Relaxed structures from a DFT study of these cases:
- bis(ethylbenzene)molybdenum adsorbed on a full inhibitor layer of trimethoxy(propyl)silane (bound by Si(nPr)(OMe)3 → SiC5H13O2* + CH3O*; 1.7 per nm²) on bare TiN(100)
- the reaction Mo(PhEt)2 → C16H19Mo* + H* (by C-H scission, on the surface's metal atoms; Mo(PhEt)2 = bis(ethylbenzene)molybdenum) at a full inhibitor layer of trimethoxy(propyl)silane (bound by Si(nPr)(OMe)3 → SiC5H13O2* + CH3O*; 1.7 per nm²) on bare TiN(100)
- the reaction Mo(PhEt)2 → Mo(PhEt)* + PhEt* (Mo(PhEt)2 = bis(ethylbenzene)molybdenum) at a full inhibitor layer of trimethoxy(propyl)silane (bound by Si(nPr)(OMe)3 → SiC5H13O2* + CH3O*; 1.7 per nm²) on bare TiN(100)
- the reaction [CH3O]* + Mo(PhEt)2 → [CH3O]Mo(PhEt)* + PhEt (Mo(PhEt)2 = bis(ethylbenzene)molybdenum) at a full inhibitor layer of trimethoxy(propyl)silane (bound by Si(nPr)(OMe)3 → SiC5H13O2* + CH3O*; 1.7 per nm²) on bare TiN(100)
- bis(ethylbenzene)molybdenum adsorbed on a full inhibitor layer of trimethoxy(propyl)silane (bound by Si(nPr)(OMe)3 → SiC5H13O2* + CH3O*; 1.7 per nm²), less one molecule per cell, on bare TiN(100)
- the reaction Mo(PhEt)2 → C16H19Mo* + H* (by C-H scission, on the surface's metal atoms; Mo(PhEt)2 = bis(ethylbenzene)molybdenum) at a full inhibitor layer of trimethoxy(propyl)silane (bound by Si(nPr)(OMe)3 → SiC5H13O2* + CH3O*; 1.7 per nm²), less one molecule per cell, on bare TiN(100)
- the reaction Mo(PhEt)2 → Mo(PhEt)* + PhEt* (Mo(PhEt)2 = bis(ethylbenzene)molybdenum) at a full inhibitor layer of trimethoxy(propyl)silane (bound by Si(nPr)(OMe)3 → SiC5H13O2* + CH3O*; 1.7 per nm²), less one molecule per cell, on bare TiN(100)
- the reaction [CH3O]* + Mo(PhEt)2 → [CH3O]Mo(PhEt)* + PhEt (Mo(PhEt)2 = bis(ethylbenzene)molybdenum) at a full inhibitor layer of trimethoxy(propyl)silane (bound by Si(nPr)(OMe)3 → SiC5H13O2* + CH3O*; 1.7 per nm²), less one molecule per cell, on bare TiN(100)

They can include metastable forms and reference structures, such as a clean host or a free molecule. Learned potentials proposed many of the starting structures, and made any amorphous part.

A slab (C28H52MoN80O6Si2Ti80), relaxed in r2SCAN+rVV10 with the first 80 atoms held:
249
Lattice="13.3585 0 0 0 13.3585 0 0 0 27.5" pbc="T T F"
N 0 0 6
N 6.679 0 6
Ti 4.676 0.668 6
Ti 11.355 0.668 6
N 2.672 1.336 6
N 9.351 1.336 6
Ti 0.668 2.004 6
Ti 7.347 2.004 6
N 5.343 2.672 6
N 12.023 2.672 6
Ti 3.34 3.34 6
Ti 10.019 3.34 6
N 1.336 4.008 6
N 8.015 4.008 6
Ti 6.011 4.676 6
Ti 12.691 4.676 6
N 4.008 5.343 6
N 10.687 5.343 6
Ti 2.004 6.011 6
Ti 8.683 6.011 6
N 0 6.679 6
N 6.679 6.679 6
Ti 4.676 7.347 6
Ti 11.355 7.347 6
N 2.672 8.015 6
N 9.351 8.015 6
Ti 0.668 8.683 6
Ti 7.347 8.683 6
N 5.343 9.351 6
N 12.023 9.351 6
Ti 3.34 10.019 6
Ti 10.019 10.019 6
N 1.336 10.687 6
N 8.015 10.687 6
Ti 6.011 11.355 6
Ti 12.691 11.355 6
N 4.008 12.023 6
N 10.687 12.023 6
Ti 2.004 12.691 6
Ti 8.683 12.691 6
Ti 0 0 8.112
Ti 6.679 0 8.112
N 4.676 0.668 8.112
N 11.355 0.668 8.112
Ti 2.672 1.336 8.112
Ti 9.351 1.336 8.112
N 0.668 2.004 8.112
N 7.347 2.004 8.112
Ti 5.343 2.672 8.112
Ti 12.023 2.672 8.112
N 3.34 3.34 8.112
N 10.019 3.34 8.112
Ti 1.336 4.008 8.112
Ti 8.015 4.008 8.112
N 6.011 4.676 8.112
N 12.691 4.676 8.112
Ti 4.008 5.343 8.112
Ti 10.687 5.343 8.112
N 2.004 6.011 8.112
N 8.683 6.011 8.112
Ti 0 6.679 8.112
Ti 6.679 6.679 8.112
N 4.676 7.347 8.112
N 11.355 7.347 8.112
Ti 2.672 8.015 8.112
Ti 9.351 8.015 8.112
N 0.668 8.683 8.112
N 7.347 8.683 8.112
Ti 5.343 9.351 8.112
Ti 12.023 9.351 8.112
N 3.34 10.019 8.112
N 10.019 10.019 8.112
Ti 1.336 10.687 8.112
Ti 8.015 10.687 8.112
N 6.011 11.355 8.112
N 12.691 11.355 8.112
Ti 4.008 12.023 8.112
Ti 10.687 12.023 8.112
N 2.004 12.691 8.112
N 8.683 12.691 8.112
N 6.685 0.002 10.243
Ti 11.344 0.632 10.201
Ti 4.669 0.672 10.234
N 9.348 1.334 10.23
Ti 0.676 1.981 10.197
Ti 7.336 1.997 10.222
N 5.346 2.672 10.246
N 12.029 2.667 10.23
Ti 10.016 3.336 10.219
Ti 3.362 3.354 10.215
N 1.336 4.003 10.222
N 8.004 4.002 10.231
Ti 5.985 4.676 10.208
Ti 12.692 4.704 10.213
N 10.688 5.348 10.226
Ti 2.019 6.014 10.198
Ti 8.684 6.013 10.228
N 0.007 6.679 10.227
N 6.676 6.68 10.23
Ti 4.669 7.318 10.202
Ti 11.354 7.352 10.208
N 2.674 8.019 10.231
N 9.356 8.025 10.237
Ti 0.647 8.673 10.234
Ti 7.352 8.683 10.215
N 5.345 9.346 10.234
N 12.021 9.352 10.246
Ti 3.344 10.023 10.204
Ti 10.045 10.043 10.232
N 8.018 10.687 10.236
Ti 6.011 11.378 10.23
Ti 12.676 11.357 10.223
Ti 8.7 12.69 10.223
N 2.671 1.335 10.25
N 4.005 5.342 10.256
N 1.335 10.684 10.265
N 4.002 12.023 10.263
N 10.684 12.021 10.272
Ti 2.005 12.685 10.324
N 0.003 13.353 10.253
Ti 9.453 1.323 12.214
Ti 12.043 2.701 12.204
Ti 1.343 3.993 12.198
Ti 8.045 4.1 12.206
Ti 10.658 5.253 12.207
Ti 6.652 6.672 12.217
Ti 2.7 8.019 12.215
Ti 9.245 8.023 12.229
Ti 5.363 9.355 12.224
Ti 8.033 10.686 12.221
Ti 13.28 0.001 12.306
N 4.704 0.69 12.328
Ti 2.67 1.368 12.325
N 0.649 2.041 12.315
Ti 5.24 2.75 12.284
N 6.024 4.691 12.334
N 2.005 6.018 12.339
Ti 0.12 6.618 12.253
N 4.681 7.358 12.349
Ti 12.029 9.469 12.286
Ti 1.352 10.616 12.289
N 12.677 11.345 12.35
Ti 4.04 11.992 12.31
N 8.675 12.7 12.338
Ti 6.635 13.247 12.28
N 11.355 0.686 12.369
N 3.323 3.349 12.353
N 10.019 3.336 12.393
N 12.691 4.666 12.364
N 8.677 6.019 12.397
N 0.678 8.674 12.363
N 7.339 8.679 12.395
N 3.353 9.985 12.361
N 10.004 10.007 12.377
N 6.012 11.333 12.418
N 1.992 12.669 12.363
Ti 3.979 5.368 12.498
N 7.384 2.034 12.62
N 11.316 7.311 12.645
Ti 10.651 12.006 12.596
Si 7.125 1.88 14.293
Si 11.693 7.395 14.295
Mo 1.991 12.971 14.27
O 3.888 5.382 14.38
O 6.758 0.265 14.513
O 13.186 6.67 14.492
O 12.016 9.012 14.525
O 10.661 12.04 14.463
H 9.992 1.184 14.635
O 5.703 2.688 14.559
H 8.897 7.987 14.616
H 2.855 2.454 14.769
H 2.901 7.08 15.033
H 8.524 12.654 14.981
H 0.414 2.009 15.064
H 11.116 3.33 15.087
H 8.65 3.535 15.08
H 1.249 5.334 15.096
H 10.231 5.662 15.105
H 7.74 5.881 15.117
H 0.655 8.942 15.105
H 5.627 10.273 15.084
H 12.935 4.724 15.194
C 3.796 6.456 15.24
H 4.666 7.123 15.165
H 13.227 10.537 15.167
H 7.024 11.735 15.22
C 2.522 1.541 15.255
C 0.219 5.594 15.347
C 7.495 12.708 15.327
H 4.51 0.679 15.419
C 13.091 9.47 15.356
C 1.134 1.305 15.459
C 8.432 2.521 15.453
C 10.445 6.679 15.472
H 3.347 9.5 15.53
H 9.779 10.455 15.451
C 9.748 1.736 15.556
C 9.129 7.469 15.561
C 10.407 11.342 15.631
C 3.466 0.559 15.665
C 5.367 3.315 15.807
H 4.335 3.639 15.754
C 10.929 2.625 15.904
C 7.932 6.602 15.92
H 5.997 4.194 15.962
C 0.7 0.117 16.114
H 11.836 2.041 16.07
H 7.029 7.199 16.064
C 5.391 9.855 16.06
H 11.333 11.004 16.105
H 12.999 13.282 16.241
H 9.638 0.952 16.309
H 3.718 6.124 16.288
H 9.251 8.278 16.285
C 4.099 9.408 16.307
C 3.021 12.742 16.33
H 0.172 5.912 16.392
H 12.84 9.303 16.406
H 9.893 11.979 16.368
H 7.446 13.014 16.376
H 8.012 2.676 16.453
H 10.869 6.537 16.473
H 5.5 2.602 16.626
H 3.74 11.996 16.641
C 1.644 12.53 16.586
H 10.732 3.21 16.807
H 8.117 6.035 16.837
H 7.364 10.154 16.846
H 1.597 10.431 17.004
C 6.361 9.791 17.053
H 0.117 11.299 17.404
C 1.208 11.362 17.423
C 3.793 8.87 17.55
H 2.794 8.502 17.754
C 6.059 9.278 18.317
H 8.919 9.483 18.297
C 4.766 8.806 18.541
H 8.442 7.811 18.602
C 1.685 11.491 18.871
H 2.775 11.505 18.917
C 8.47 8.813 19.033
H 1.316 12.416 19.319
C 7.072 9.272 19.434
H 4.516 8.395 19.514
H 1.334 10.652 19.477
H 9.133 8.793 19.899
H 7.136 10.282 19.855
H 6.696 8.637 20.241

A slab (C28H52MoN80O6Si2Ti80), relaxed in r2SCAN+rVV10 with the first 80 atoms held:
249
Lattice="13.3585 0 0 0 13.3585 0 0 0 27.5" pbc="T T F"
N 0 0 6
N 6.679 0 6
Ti 4.676 0.668 6
Ti 11.355 0.668 6
N 2.672 1.336 6
N 9.351 1.336 6
Ti 0.668 2.004 6
Ti 7.347 2.004 6
N 5.343 2.672 6
N 12.023 2.672 6
Ti 3.34 3.34 6
Ti 10.019 3.34 6
N 1.336 4.008 6
N 8.015 4.008 6
Ti 6.011 4.676 6
Ti 12.691 4.676 6
N 4.008 5.343 6
N 10.687 5.343 6
Ti 2.004 6.011 6
Ti 8.683 6.011 6
N 0 6.679 6
N 6.679 6.679 6
Ti 4.676 7.347 6
Ti 11.355 7.347 6
N 2.672 8.015 6
N 9.351 8.015 6
Ti 0.668 8.683 6
Ti 7.347 8.683 6
N 5.343 9.351 6
N 12.023 9.351 6
Ti 3.34 10.019 6
Ti 10.019 10.019 6
N 1.336 10.687 6
N 8.015 10.687 6
Ti 6.011 11.355 6
Ti 12.691 11.355 6
N 4.008 12.023 6
N 10.687 12.023 6
Ti 2.004 12.691 6
Ti 8.683 12.691 6
Ti 0 0 8.112
Ti 6.679 0 8.112
N 4.676 0.668 8.112
N 11.355 0.668 8.112
Ti 2.672 1.336 8.112
Ti 9.351 1.336 8.112
N 0.668 2.004 8.112
N 7.347 2.004 8.112
Ti 5.343 2.672 8.112
Ti 12.023 2.672 8.112
N 3.34 3.34 8.112
N 10.019 3.34 8.112
Ti 1.336 4.008 8.112
Ti 8.015 4.008 8.112
N 6.011 4.676 8.112
N 12.691 4.676 8.112
Ti 4.008 5.343 8.112
Ti 10.687 5.343 8.112
N 2.004 6.011 8.112
N 8.683 6.011 8.112
Ti 0 6.679 8.112
Ti 6.679 6.679 8.112
N 4.676 7.347 8.112
N 11.355 7.347 8.112
Ti 2.672 8.015 8.112
Ti 9.351 8.015 8.112
N 0.668 8.683 8.112
N 7.347 8.683 8.112
Ti 5.343 9.351 8.112
Ti 12.023 9.351 8.112
N 3.34 10.019 8.112
N 10.019 10.019 8.112
Ti 1.336 10.687 8.112
Ti 8.015 10.687 8.112
N 6.011 11.355 8.112
N 12.691 11.355 8.112
Ti 4.008 12.023 8.112
Ti 10.687 12.023 8.112
N 2.004 12.691 8.112
N 8.683 12.691 8.112
Ti 11.346 0.64 10.207
Ti 4.693 0.68 10.23
N 2.67 1.339 10.23
N 9.347 1.339 10.231
Ti 0.66 2 10.2
Ti 7.334 1.997 10.202
N 5.347 2.672 10.243
N 12.027 2.671 10.233
Ti 3.359 3.344 10.232
Ti 10.021 3.337 10.225
N 1.337 4.008 10.231
N 8.008 4.001 10.241
Ti 5.993 4.672 10.224
Ti 12.69 4.706 10.22
N 10.69 5.354 10.241
Ti 2.012 6.026 10.218
Ti 8.685 6.012 10.231
N 0.001 6.682 10.238
Ti 11.364 7.356 10.16
N 9.357 8.024 10.247
Ti 0.643 8.671 10.236
Ti 7.332 8.679 10.211
N 12.021 9.35 10.246
Ti 3.36 9.998 10.196
Ti 10.051 10.034 10.22
N 1.334 10.687 10.231
N 8.021 10.683 10.235
Ti 6.011 11.369 10.215
Ti 12.657 11.356 10.218
N 4.004 12.023 10.226
Ti 2.001 12.695 10.203
Ti 8.7 12.695 10.217
N -0.001 13.357 10.225
N 6.688 13.356 10.239
N 4.004 5.343 10.254
N 6.675 6.677 10.256
Ti 4.674 7.336 10.298
N 2.673 8.018 10.253
N 5.343 9.341 10.265
N 10.683 12.024 10.266
Ti 2.653 1.321 12.215
Ti 9.453 1.33 12.216
Ti 12.047 2.695 12.214
Ti 1.341 3.981 12.213
Ti 8.043 4.089 12.225
Ti 10.655 5.267 12.23
Ti 9.27 8.033 12.231
Ti 1.358 10.704 12.199
Ti 8.043 10.68 12.212
Ti 3.979 12.03 12.202
Ti 13.342 13.35 12.215
N 11.367 0.689 12.343
Ti 5.23 2.709 12.291
N 6.031 4.664 12.339
Ti 0.111 6.615 12.281
Ti 6.722 6.66 12.275
Ti 2.628 8.074 12.289
Ti 5.359 9.372 12.349
Ti 12.058 9.486 12.293
N 3.32 10.053 12.315
N 8.683 12.696 12.335
Ti 6.651 13.229 12.272
N 4.668 0.653 12.354
N 0.661 1.996 12.378
N 3.315 3.321 12.4
N 10.03 3.337 12.399
N 12.693 4.667 12.378
Ti 3.964 5.308 12.381
N 1.989 6.006 12.359
N 8.684 6.016 12.418
N 4.673 7.343 12.392
N 0.672 8.699 12.364
N 7.368 8.695 12.368
N 10.014 10.014 12.358
N 6.014 11.348 12.369
N 12.706 11.372 12.362
N 1.998 12.694 12.378
Ti 10.651 12.026 12.526
N 7.389 2.03 12.672
N 11.286 7.323 12.762
Si 7.067 1.815 14.325
O 4.096 5.543 14.353
Si 11.726 7.5 14.383
O 10.755 12.137 14.416
O 6.889 0.171 14.515
O 5.525 2.42 14.543
O 13.204 6.725 14.535
Mo 4.594 7.595 14.46
O 12.099 9.125 14.504
H 5.126 10.666 14.452
H 9.899 1.495 14.662
H 12.765 12.389 14.823
H 0.83 1.398 14.885
H 2.772 9.919 14.94
H 11.771 0.475 15.021
H 3.027 3.935 15.029
C 4.939 9.764 15.027
H 0.216 10.463 14.985
H 1.883 12.521 15.005
H 3.581 2.011 15.051
H 1.095 5.218 15.084
H 7.033 9.18 15.127
H 8.566 12.433 15.092
C 11.769 12.74 15.141
H 4.688 0.642 15.244
H 8.307 3.641 15.237
H 10.761 3.73 15.212
H 12.728 4.826 15.253
C 3.611 9.367 15.348
C 4.579 1.719 15.364
C 3.614 4.778 15.412
C 0.122 5.609 15.375
H 8.622 7.665 15.368
H 6.964 11.708 15.446
C 7.542 12.632 15.424
C 6.028 8.951 15.458
H 9.705 9.037 15.54
C 13.032 9.639 15.451
C 9.62 1.958 15.623
C 8.224 2.589 15.551
H 0.39 8.867 15.744
C 1.264 1.05 15.82
C 10.649 7.096 15.836
H 10.315 6.054 15.854
C 1.852 13.149 15.89
C 10.7 2.962 15.991
H 4.441 4.376 16.009
C 9.454 8.057 15.965
H 11.681 2.488 16.082
H 2.976 5.38 16.066
H 11.683 12.523 16.217
H 9.616 1.124 16.329
C 3.388 8.29 16.264
H 12.499 10.023 16.323
H 4.716 1.998 16.412
H 0.161 5.926 16.422
C 5.795 7.889 16.386
H 7.549 13.064 16.429
H 7.762 2.627 16.545
H 2.379 8.013 16.548
H 11.304 7.214 16.713
H 6.619 7.288 16.748
C 4.489 7.604 16.834
C 1.26 1.877 16.936
H 0.808 2.865 16.876
H 10.473 3.46 16.938
H 2.88 11.737 17.139
C 2.421 12.718 17.083
C 9.026 8.248 17.415
H 8.181 8.932 17.5
H 4.943 5.753 17.816
H 3.263 6.251 17.948
H 8.739 7.296 17.871
C 4.291 6.622 17.952
H 9.853 8.657 18.001
C 1.839 1.464 18.137
C 2.414 0.195 18.196
H 3.085 3.906 18.284
H 2.864 13.216 19.124
H 4.045 2.761 19.217
C 3.115 3.333 19.213
C 1.904 2.402 19.31
C 4.584 7.271 19.306
H 0.99 3.002 19.35
H 5.618 7.62 19.352
H 3.935 8.134 19.468
H 3.144 4.038 20.046
H 4.424 6.563 20.123
H 1.951 1.83 20.24

A slab (C20H42MoN80O6Si2Ti80), relaxed in r2SCAN+rVV10 with the first 80 atoms held:
231
Lattice="13.3585 0 0 0 13.3585 0 0 0 27.5" pbc="T T F"
N 0 0 6
N 6.679 0 6
Ti 4.676 0.668 6
Ti 11.355 0.668 6
N 2.672 1.336 6
N 9.351 1.336 6
Ti 0.668 2.004 6
Ti 7.347 2.004 6
N 5.343 2.672 6
N 12.023 2.672 6
Ti 3.34 3.34 6
Ti 10.019 3.34 6
N 1.336 4.008 6
N 8.015 4.008 6
Ti 6.011 4.676 6
Ti 12.691 4.676 6
N 4.008 5.343 6
N 10.687 5.343 6
Ti 2.004 6.011 6
Ti 8.683 6.011 6
N 0 6.679 6
N 6.679 6.679 6
Ti 4.676 7.347 6
Ti 11.355 7.347 6
N 2.672 8.015 6
N 9.351 8.015 6
Ti 0.668 8.683 6
Ti 7.347 8.683 6
N 5.343 9.351 6
N 12.023 9.351 6
Ti 3.34 10.019 6
Ti 10.019 10.019 6
N 1.336 10.687 6
N 8.015 10.687 6
Ti 6.011 11.355 6
Ti 12.691 11.355 6
N 4.008 12.023 6
N 10.687 12.023 6
Ti 2.004 12.691 6
Ti 8.683 12.691 6
Ti 0 0 8.112
Ti 6.679 0 8.112
N 4.676 0.668 8.112
N 11.355 0.668 8.112
Ti 2.672 1.336 8.112
Ti 9.351 1.336 8.112
N 0.668 2.004 8.112
N 7.347 2.004 8.112
Ti 5.343 2.672 8.112
Ti 12.023 2.672 8.112
N 3.34 3.34 8.112
N 10.019 3.34 8.112
Ti 1.336 4.008 8.112
Ti 8.015 4.008 8.112
N 6.011 4.676 8.112
N 12.691 4.676 8.112
Ti 4.008 5.343 8.112
Ti 10.687 5.343 8.112
N 2.004 6.011 8.112
N 8.683 6.011 8.112
Ti 0 6.679 8.112
Ti 6.679 6.679 8.112
N 4.676 7.347 8.112
N 11.355 7.347 8.112
Ti 2.672 8.015 8.112
Ti 9.351 8.015 8.112
N 0.668 8.683 8.112
N 7.347 8.683 8.112
Ti 5.343 9.351 8.112
Ti 12.023 9.351 8.112
N 3.34 10.019 8.112
N 10.019 10.019 8.112
Ti 1.336 10.687 8.112
Ti 8.015 10.687 8.112
N 6.011 11.355 8.112
N 12.691 11.355 8.112
Ti 4.008 12.023 8.112
Ti 10.687 12.023 8.112
N 2.004 12.691 8.112
N 8.683 12.691 8.112
N -0.001 -0.001 10.227
N 6.689 0 10.243
Ti 11.346 0.639 10.207
Ti 4.695 0.681 10.23
N 2.67 1.337 10.229
N 9.345 1.339 10.238
Ti 0.659 1.999 10.197
Ti 7.333 1.997 10.174
N 5.348 2.672 10.242
N 12.025 2.67 10.231
Ti 3.359 3.342 10.224
Ti 10.019 3.334 10.225
N 1.338 4.007 10.228
N 8.007 3.998 10.244
Ti 5.993 4.671 10.222
Ti 12.69 4.703 10.216
N 10.688 5.351 10.237
Ti 2.014 6.025 10.218
Ti 8.684 6.011 10.228
N 0.002 6.68 10.241
Ti 11.363 7.356 10.184
N 9.355 8.025 10.244
Ti 0.644 8.673 10.241
Ti 7.332 8.681 10.209
N 12.022 9.353 10.246
Ti 3.358 9.997 10.196
Ti 10.052 10.037 10.222
N 1.334 10.687 10.234
N 8.021 10.685 10.236
Ti 6.012 11.371 10.216
Ti 12.659 11.357 10.219
N 4.003 12.024 10.225
Ti 2 12.693 10.203
Ti 8.697 12.698 10.222
N 4.004 5.343 10.251
N 6.675 6.677 10.255
Ti 4.675 7.337 10.295
N 2.673 8.017 10.253
N 5.343 9.342 10.265
N 10.682 12.025 10.27
Ti 2.652 1.318 12.212
Ti 9.445 1.331 12.224
Ti 12.048 2.691 12.211
Ti 1.344 3.978 12.207
Ti 8.039 4.084 12.23
Ti 10.65 5.26 12.221
Ti 9.263 8.037 12.225
Ti 1.36 10.708 12.205
Ti 8.043 10.686 12.215
Ti 3.979 12.03 12.202
Ti 13.347 13.353 12.22
N 11.364 0.693 12.339
Ti 5.228 2.712 12.291
N 6.029 4.665 12.339
Ti 0.109 6.606 12.281
Ti 6.723 6.657 12.274
Ti 2.627 8.07 12.29
Ti 5.359 9.373 12.347
Ti 12.061 9.488 12.293
N 3.319 10.052 12.314
N 8.681 12.701 12.348
Ti 6.648 13.234 12.281
N 4.667 0.655 12.352
N 0.663 1.996 12.381
N 3.317 3.321 12.384
N 10.03 3.335 12.397
N 12.693 4.663 12.364
Ti 3.971 5.312 12.376
N 1.99 6.002 12.364
N 8.685 6.015 12.417
N 4.674 7.343 12.378
N 0.672 8.694 12.374
N 7.366 8.697 12.365
N 10.014 10.017 12.365
N 6.013 11.35 12.372
N 12.709 11.373 12.362
N 2 12.694 12.382
Ti 10.656 12.034 12.53
N 7.395 2.044 12.739
N 11.294 7.323 12.705
Si 11.676 7.479 14.344
Si 7.014 1.813 14.374
O 4.092 5.509 14.352
Mo 4.599 7.583 14.44
O 10.804 12.172 14.422
O 6.821 0.163 14.538
O 5.459 2.421 14.542
O 12.081 9.09 14.499
H 5.088 10.657 14.47
O 13.111 6.641 14.576
H 9.99 2.298 14.756
H 2.724 4.068 14.848
H 12.806 12.594 14.767
H 11.686 0.577 15.046
H 0.663 4.869 15.045
C 4.917 9.748 15.039
H 2.754 9.891 14.975
H 3.499 2.137 15.065
H 7.016 9.197 15.122
H 8.486 12.382 15.058
C 11.786 12.842 15.129
H 4.51 0.673 15.159
H 12.262 4.835 15.215
H 13.21 10.619 15.242
C 4.48 1.749 15.34
C 3.303 4.879 15.311
H 8.505 7.731 15.314
H 0.641 9.016 15.277
C 13.157 5.447 15.361
H 9.65 9.059 15.431
C 3.598 9.332 15.362
C 13.062 9.557 15.424
C 7.483 12.614 15.43
C 6.018 8.945 15.454
H 6.88 11.708 15.487
H 8.02 3.635 15.588
C 9.534 2.087 15.734
C 8.074 2.543 15.712
H 10.116 6.059 15.666
C 10.513 7.077 15.732
H 2.606 5.586 15.771
H 9.588 1.004 15.868
C 9.37 8.097 15.878
H 3.928 4.439 16.096
H 11.756 12.577 16.197
C 3.391 8.233 16.255
H 4.659 1.956 16.399
H 13.26 5.703 16.418
C 5.803 7.861 16.361
H 12.706 9.417 16.449
H 7.55 13.055 16.428
H 2.385 7.941 16.535
H 11.137 7.094 16.638
H 7.596 2.341 16.681
H 10.339 3.864 16.678
H 6.637 7.265 16.707
H 11.399 2.452 16.793
C 10.356 2.779 16.814
C 4.503 7.545 16.804
C 8.998 8.329 17.339
H 8.169 9.03 17.44
H 5.014 5.672 17.703
H 9.957 2.567 17.809
H 3.314 6.101 17.848
H 8.712 7.393 17.827
C 4.328 6.508 17.876
H 9.854 8.736 17.884
C 4.596 7.109 19.258
H 5.618 7.489 19.319
H 3.921 7.944 19.453
H 4.459 6.365 20.045
